Relaxed structures from a DFT study of one Ar atom on free-standing pristine monolayer 1H-MoS2

They can include metastable forms, forms that only their symmetry keeps from distorting, and reference structures, such as a clean host or a free molecule. Many lattices were held, and may come from another functional. Learned potentials proposed many of the starting structures, and made any amorphous part.

A sheet (1 Ar, 27 Mo and 54 S atoms), relaxed in r2SCAN+rVV10:
82
Lattice="14.2902 8.2505 0 -14.2902 8.2505 0 0 0 17" pbc="T T F"
S -1.587 0.916 5.315
S 1.586 0.915 5.314
S -6.351 3.666 5.317
S -3.176 3.667 5.317
S 0 3.666 5.316
S 3.176 3.666 5.316
S 6.351 3.666 5.317
S -11.115 6.417 5.316
S -7.939 6.417 5.317
S -4.764 6.417 5.317
S -1.588 6.417 5.317
S 1.588 6.417 5.317
S 4.763 6.416 5.317
S 7.939 6.416 5.317
S 11.115 6.417 5.316
S -9.526 9.166 5.316
S -6.351 9.167 5.317
S -3.176 9.167 5.317
S 0 9.167 5.316
S 3.175 9.167 5.317
S 6.351 9.167 5.317
S 9.527 9.167 5.317
S -4.763 11.917 5.317
S -1.588 11.917 5.317
S 1.588 11.917 5.317
S 4.763 11.917 5.317
S 0 14.669 5.315
Mo -3.175 1.833 6.875
Mo 0 1.833 6.874
Mo 3.175 1.833 6.874
Mo -7.939 4.583 6.876
Mo -4.763 4.583 6.876
Mo -1.588 4.583 6.876
Mo 1.588 4.582 6.876
Mo 4.763 4.583 6.876
Mo 7.939 4.583 6.876
Mo -12.703 7.334 6.875
Mo -9.527 7.333 6.876
Mo -6.351 7.333 6.877
Mo -3.175 7.333 6.876
Mo 0 7.333 6.876
Mo 3.175 7.333 6.876
Mo 6.351 7.333 6.876
Mo 9.527 7.333 6.876
Mo 12.703 7.334 6.875
Mo -7.939 10.083 6.876
Mo -4.763 10.084 6.877
Mo -1.587 10.084 6.876
Mo 1.588 10.084 6.876
Mo 4.763 10.084 6.876
Mo 7.939 10.083 6.876
Mo -3.175 12.834 6.876
Mo 0 12.834 6.875
Mo 3.175 12.834 6.876
S -1.587 0.916 8.434
S 1.587 0.916 8.433
S -6.351 3.666 8.435
S -3.175 3.666 8.435
S 0 3.665 8.435
S 3.176 3.665 8.435
S 6.351 3.666 8.436
S -11.117 6.418 8.436
S -7.94 6.416 8.436
S -4.763 6.416 8.435
S -1.587 6.416 8.435
S 1.588 6.416 8.435
S 4.763 6.416 8.435
S 7.939 6.417 8.436
S 11.116 6.418 8.436
S -9.528 9.167 8.435
S -6.351 9.167 8.435
S -3.175 9.167 8.435
S 0 9.167 8.435
S 3.175 9.167 8.435
S 6.351 9.167 8.435
S 9.528 9.167 8.435
S -4.763 11.917 8.436
S -1.587 11.918 8.435
S 1.587 11.918 8.435
S 4.763 11.917 8.435
S 0 14.669 8.434
Ar 0.019 0.027 11.686

A sheet (1 Ar, 27 Mo and 54 S atoms), relaxed in r2SCAN+rVV10:
82
Lattice="14.2902 8.2505 0 -14.2902 8.2505 0 0 0 17" pbc="T T F"
S -1.587 0.917 5.296
S 1.587 0.917 5.297
S -6.352 3.668 5.298
S -3.176 3.668 5.297
S 0 3.667 5.298
S 3.176 3.667 5.297
S 6.351 3.668 5.298
S -11.115 6.418 5.297
S -7.939 6.418 5.298
S -4.764 6.418 5.298
S -1.588 6.417 5.298
S 1.588 6.417 5.298
S 4.764 6.417 5.299
S 7.939 6.418 5.298
S 11.115 6.418 5.297
S -9.526 9.168 5.297
S -6.351 9.168 5.299
S -3.176 9.167 5.298
S 0 9.167 5.297
S 3.176 9.167 5.298
S 6.351 9.168 5.298
S 9.527 9.168 5.297
S -4.764 11.918 5.298
S -1.588 11.917 5.296
S 1.588 11.917 5.297
S 4.763 11.918 5.298
S 0 14.668 5.296
Mo -3.176 1.834 6.856
Mo 0 1.833 6.857
Mo 3.176 1.834 6.856
Mo -7.939 4.584 6.857
Mo -4.763 4.584 6.857
Mo -1.588 4.584 6.857
Mo 1.588 4.584 6.857
Mo 4.763 4.584 6.858
Mo 7.94 4.584 6.857
Mo -12.703 7.334 6.856
Mo -9.527 7.335 6.857
Mo -6.351 7.334 6.858
Mo -3.175 7.334 6.857
Mo 0 7.334 6.857
Mo 3.176 7.334 6.858
Mo 6.352 7.334 6.858
Mo 9.527 7.335 6.857
Mo 12.704 7.335 6.856
Mo -7.939 10.084 6.858
Mo -4.763 10.085 6.857
Mo -1.587 10.084 6.857
Mo 1.588 10.084 6.857
Mo 4.764 10.085 6.858
Mo 7.939 10.085 6.857
Mo -3.175 12.834 6.856
Mo 0 12.834 6.855
Mo 3.175 12.835 6.857
S -1.588 0.917 8.415
S 1.588 0.917 8.416
S -6.351 3.668 8.417
S -3.176 3.667 8.416
S 0 3.666 8.417
S 3.176 3.667 8.417
S 6.352 3.668 8.417
S -11.115 6.418 8.417
S -7.939 6.418 8.417
S -4.763 6.418 8.417
S -1.588 6.417 8.417
S 1.588 6.417 8.417
S 4.764 6.418 8.417
S 7.94 6.418 8.417
S 11.116 6.418 8.416
S -9.527 9.168 8.417
S -6.351 9.168 8.417
S -3.175 9.168 8.416
S 0 9.167 8.416
S 3.176 9.168 8.417
S 6.351 9.168 8.417
S 9.528 9.168 8.416
S -4.763 11.918 8.417
S -1.587 11.918 8.416
S 1.587 11.918 8.416
S 4.763 11.918 8.417
S 0 14.667 8.415
Ar -0.011 16.45 11.704

A sheet (1 Ar, 27 Mo and 54 S atoms), relaxed in r2SCAN+rVV10:
82
Lattice="14.2902 8.2505 0 -14.2902 8.2505 0 0 0 17" pbc="T T F"
Ar -14.233 8.27 5.279
S -1.589 0.917 8.599
S 1.59 0.918 8.603
S -6.353 3.667 8.599
S -3.176 3.666 8.599
S -0.001 3.667 8.6
S 3.175 3.666 8.601
S 6.35 3.667 8.6
S -11.115 6.417 8.599
S -7.94 6.417 8.6
S -4.765 6.417 8.599
S -1.589 6.416 8.599
S 1.587 6.416 8.6
S 4.762 6.416 8.6
S 7.938 6.417 8.599
S 11.114 6.417 8.598
S -9.528 9.167 8.601
S -6.353 9.167 8.6
S -3.177 9.167 8.599
S -0.001 9.166 8.599
S 3.175 9.167 8.6
S 6.35 9.167 8.599
S 9.526 9.167 8.599
S -4.764 11.917 8.599
S -1.588 11.917 8.599
S 1.587 11.917 8.599
S 4.762 11.917 8.599
S -0.001 14.666 8.6
Mo -3.176 1.833 10.159
Mo -0.001 1.833 10.16
Mo 3.175 1.833 10.162
Mo -7.94 4.583 10.158
Mo -4.764 4.583 10.158
Mo -1.589 4.583 10.159
Mo 1.587 4.583 10.16
Mo 4.763 4.583 10.16
Mo 7.938 4.583 10.159
Mo -12.703 7.334 10.16
Mo -9.528 7.334 10.16
Mo -6.352 7.333 10.159
Mo -3.177 7.333 10.158
Mo -0.001 7.333 10.159
Mo 3.174 7.333 10.159
Mo 6.35 7.333 10.159
Mo 9.526 7.334 10.158
Mo 12.702 7.334 10.158
Mo -7.94 10.084 10.16
Mo -4.764 10.084 10.159
Mo -1.588 10.084 10.158
Mo 1.587 10.084 10.159
Mo 4.762 10.084 10.158
Mo 7.938 10.084 10.158
Mo -3.176 12.834 10.158
Mo -0.001 12.834 10.159
Mo 3.174 12.834 10.159
S 1.586 0.916 11.72
S -6.353 3.667 11.718
S -3.177 3.666 11.718
S -0.002 3.667 11.719
S 3.175 3.668 11.72
S 6.351 3.667 11.719
S -11.116 6.416 11.719
S -7.94 6.416 11.718
S -4.764 6.416 11.718
S -1.589 6.417 11.718
S 1.587 6.417 11.719
S 4.763 6.417 11.718
S 7.938 6.417 11.718
S 11.114 6.417 11.717
S -9.527 9.167 11.72
S -6.352 9.167 11.718
S -3.176 9.167 11.718
S -0.001 9.167 11.718
S 3.175 9.167 11.718
S 6.351 9.167 11.718
S 9.526 9.167 11.718
S 12.701 9.166 11.718
S -4.764 11.917 11.718
S -1.589 11.917 11.718
S 1.587 11.917 11.718
S 4.762 11.917 11.718
S -0.002 14.668 11.719
